Relaxed structures from a DFT study of atomic N adsorbed on Ni/Si-terminated NiSi(111)

They can include metastable forms and reference structures, such as a clean host or a free molecule. Learned potentials proposed many of the starting structures, and made any amorphous part.

A slab (NNi42Si48), relaxed in rev-vdW-DF2 with the first 51 atoms held:
91
Lattice="12.2077 0 0 -3.6401 9.4845 0 0 0 22.5" pbc="T T F"
Si 10.925 0.632 6
Si 5.643 3.794 6
Si 0.36 6.955 6
Ni 10.224 2.833 6.214
Ni 4.942 5.995 6.214
Ni -0.341 9.156 6.214
Si 5.426 0.475 6.349
Si 0.144 3.637 6.349
Si 7.069 6.798 6.349
Si 1.746 1.488 6.425
Si 8.671 4.65 6.425
Si 3.389 7.811 6.425
Ni 3.874 2.291 6.56
Ni -1.409 5.453 6.56
Ni 5.516 8.614 6.56
Si 8.455 1.331 6.774
Si 3.172 4.492 6.774
Si -2.11 7.654 6.774
Ni 6.365 2.25 7.511
Ni 1.083 5.412 7.511
Ni 8.008 8.573 7.511
Ni -0.119 1.743 7.78
Ni 6.806 4.905 7.78
Ni 1.523 8.066 7.78
Si 9.998 2.662 8.517
Si 4.716 5.824 8.517
Si -0.567 8.985 8.517
Ni 2.372 1.702 8.731
Ni 9.297 4.863 8.731
Ni 4.015 8.025 8.731
Si 6.102 0.357 8.942
Si 4.499 2.505 8.866
Si 0.82 3.518 8.942
Si -0.783 5.667 8.866
Si 7.745 6.68 8.942
Si 6.142 8.828 8.866
Ni 8.229 1.16 9.077
Ni 2.947 4.321 9.077
Ni -2.336 7.483 9.077
Si 0.603 0.2 9.291
Si 7.528 3.361 9.291
Si 2.246 6.522 9.291
Ni 10.721 1.119 10.028
Ni 5.438 4.28 10.028
Ni 0.156 7.441 10.028
Ni 4.236 0.612 10.297
Ni -1.046 3.773 10.297
Ni 5.879 6.934 10.297
Si 2.147 1.531 11.033
Si 9.072 4.692 11.033
Si 3.789 7.854 11.033
Ni 6.747 0.551 11.214
Ni 8.353 6.883 11.216
Ni 1.423 3.737 11.314
Si 8.88 1.362 11.423
Si 3.569 4.519 11.403
Si -0.14 5.541 11.435
Si -1.719 7.668 11.404
Si 5.219 2.359 11.453
Si 6.811 8.697 11.503
Ni 0.381 0.011 11.58
Ni 7.323 3.175 11.577
Ni 2.014 6.338 11.585
Si -0.326 2.215 11.802
Si 6.598 5.396 11.798
Si 1.337 8.559 11.8
Ni -0.792 9.441 12.516
Ni 9.782 3.166 12.572
Ni 4.44 6.308 12.613
Ni 3.319 2.533 12.738
Ni -2.065 5.821 12.83
Ni 4.931 8.99 12.86
Si 6.548 0.315 13.642
Ni 0.326 5.875 13.597
Si 8.149 6.649 13.632
Ni 5.719 2.535 13.713
Ni 7.349 8.893 13.747
Si 1.48 3.68 13.82
Si 0.927 0.071 13.943
Si 7.845 3.255 13.944
Ni -0.44 1.941 14.028
Si 4.248 4.293 13.973
Ni 6.39 5.067 13.996
Si 2.513 6.38 13.99
Ni 1.108 8.232 14.001
Si 9.527 1.3 14.066
Si -0.994 4.147 14.132
Si -1.137 7.636 14.064
Si 4.177 0.936 14.228
Si 5.796 7.28 14.245
N 2.703 4.729 14.735

A slab (NNi42Si48), relaxed in rev-vdW-DF2 with the first 51 atoms held:
91
Lattice="12.2077 0 0 -3.6401 9.4845 0 0 0 22.5" pbc="T T F"
Si 10.925 0.632 6
Si 5.643 3.794 6
Si 0.36 6.955 6
Ni 10.224 2.833 6.214
Ni 4.942 5.995 6.214
Ni -0.341 9.156 6.214
Si 5.426 0.475 6.349
Si 0.144 3.637 6.349
Si 7.069 6.798 6.349
Si 1.746 1.488 6.425
Si 8.671 4.65 6.425
Si 3.389 7.811 6.425
Ni 3.874 2.291 6.56
Ni -1.409 5.453 6.56
Ni 5.516 8.614 6.56
Si 8.455 1.331 6.774
Si 3.172 4.492 6.774
Si -2.11 7.654 6.774
Ni 6.365 2.25 7.511
Ni 1.083 5.412 7.511
Ni 8.008 8.573 7.511
Ni -0.119 1.743 7.78
Ni 6.806 4.905 7.78
Ni 1.523 8.066 7.78
Si 9.998 2.662 8.517
Si 4.716 5.824 8.517
Si -0.567 8.985 8.517
Ni 2.372 1.702 8.731
Ni 9.297 4.863 8.731
Ni 4.015 8.025 8.731
Si 6.102 0.357 8.942
Si 4.499 2.505 8.866
Si 0.82 3.518 8.942
Si -0.783 5.667 8.866
Si 7.745 6.68 8.942
Si 6.142 8.828 8.866
Ni 8.229 1.16 9.077
Ni 2.947 4.321 9.077
Ni -2.336 7.483 9.077
Si 0.603 0.2 9.291
Si 7.528 3.361 9.291
Si 2.246 6.522 9.291
Ni 10.721 1.119 10.028
Ni 5.438 4.28 10.028
Ni 0.156 7.441 10.028
Ni 4.236 0.612 10.297
Ni -1.046 3.773 10.297
Ni 5.879 6.934 10.297
Si 2.147 1.531 11.033
Si 9.072 4.692 11.033
Si 3.789 7.854 11.033
Ni 6.712 0.546 11.243
Ni 1.434 3.712 11.228
Ni 8.365 6.889 11.243
Si 8.853 1.305 11.418
Si 3.552 4.461 11.389
Si -1.702 7.655 11.418
Si 5.175 2.359 11.476
Si -0.095 5.523 11.479
Si 6.832 8.693 11.498
Ni 7.332 3.162 11.596
Ni 2.023 6.325 11.576
Ni -3.252 9.483 11.587
Si -0.288 2.22 11.791
Si 6.638 5.386 11.782
Si 1.288 8.551 11.789
Ni 4.46 6.264 12.396
Ni 9.818 3.087 12.499
Ni -0.827 9.456 12.569
Ni -1.949 5.724 12.84
Ni 4.947 8.851 12.838
Ni 3.337 2.674 12.934
Si 6.55 0.155 13.632
Ni 5.815 2.418 13.699
Si 1.311 3.431 13.677
Ni 0.475 5.655 13.738
Si 8.292 6.624 13.683
Ni 7.289 8.706 13.822
Si 4.57 4.367 13.925
Ni 6.81 4.851 13.937
Si 2.496 6.591 13.92
Si 9.573 1.131 14
Ni -0.458 1.787 13.97
Si 7.976 2.894 14.003
Si -1.111 7.514 14.038
Ni 1.036 8.234 13.999
Si -2.773 9.397 13.978
Si 4.186 0.936 14.242
Si -1.044 3.998 14.218
Si 5.707 6.952 14.177
N 4.074 6.014 14.516

A slab (NNi42Si48), relaxed in rev-vdW-DF2 with the first 51 atoms held:
91
Lattice="12.2077 0 0 -3.6401 9.4845 0 0 0 22.5" pbc="T T F"
Si 10.925 0.632 6
Si 5.643 3.794 6
Si 0.36 6.955 6
Ni 10.224 2.833 6.214
Ni 4.942 5.995 6.214
Ni -0.341 9.156 6.214
Si 5.426 0.475 6.349
Si 0.144 3.637 6.349
Si 7.069 6.798 6.349
Si 1.746 1.488 6.425
Si 8.671 4.65 6.425
Si 3.389 7.811 6.425
Ni 3.874 2.291 6.56
Ni -1.409 5.453 6.56
Ni 5.516 8.614 6.56
Si 8.455 1.331 6.774
Si 3.172 4.492 6.774
Si -2.11 7.654 6.774
Ni 6.365 2.25 7.511
Ni 1.083 5.412 7.511
Ni 8.008 8.573 7.511
Ni -0.119 1.743 7.78
Ni 6.806 4.905 7.78
Ni 1.523 8.066 7.78
Si 9.998 2.662 8.517
Si 4.716 5.824 8.517
Si -0.567 8.985 8.517
Ni 2.372 1.702 8.731
Ni 9.297 4.863 8.731
Ni 4.015 8.025 8.731
Si 6.102 0.357 8.942
Si 4.499 2.505 8.866
Si 0.82 3.518 8.942
Si -0.783 5.667 8.866
Si 7.745 6.68 8.942
Si 6.142 8.828 8.866
Ni 8.229 1.16 9.077
Ni 2.947 4.321 9.077
Ni -2.336 7.483 9.077
Si 0.603 0.2 9.291
Si 7.528 3.361 9.291
Si 2.246 6.522 9.291
Ni 10.721 1.119 10.028
Ni 5.438 4.28 10.028
Ni 0.156 7.441 10.028
Ni 4.236 0.612 10.297
Ni -1.046 3.773 10.297
Ni 5.879 6.934 10.297
Si 2.147 1.531 11.033
Si 9.072 4.692 11.033
Si 3.789 7.854 11.033
Ni 6.715 0.555 11.222
Ni 1.438 3.717 11.244
Ni 8.342 6.895 11.279
Si 8.857 1.36 11.414
Si 3.587 4.511 11.419
Si -0.085 5.545 11.418
Si -1.705 7.686 11.39
Si 5.168 2.368 11.502
Si 6.794 8.705 11.49
Ni 7.301 3.164 11.568
Ni 2.049 6.333 11.573
Ni -3.258 9.475 11.559
Si -0.343 2.214 11.817
Si 6.614 5.376 11.796
Si 1.315 8.55 11.807
Ni 4.52 6.323 12.548
Ni 9.741 3.156 12.568
Ni -1.948 5.74 12.699
Ni -0.87 9.435 12.689
Ni 3.278 2.621 12.858
Ni 4.897 8.96 12.855
Si 6.52 0.319 13.623
Si 1.264 3.426 13.639
Ni 0.517 5.677 13.622
Ni 5.708 2.575 13.732
Ni 7.341 8.964 13.702
Si 0.868 0.411 13.848
Si 8.178 6.735 13.752
Si 7.838 3.312 13.937
Si 2.614 6.44 13.934
Si 9.39 1.288 14.042
Ni -0.643 2.009 14.038
Si 4.216 4.443 14.03
Ni 6.431 5.119 14.005
Ni 1.108 8.21 14.013
Si -1.019 7.414 14.051
Si -1.09 4.202 14.209
Si 4.2 0.956 14.279
Si 5.806 7.32 14.27
N -2.504 6.689 14.54
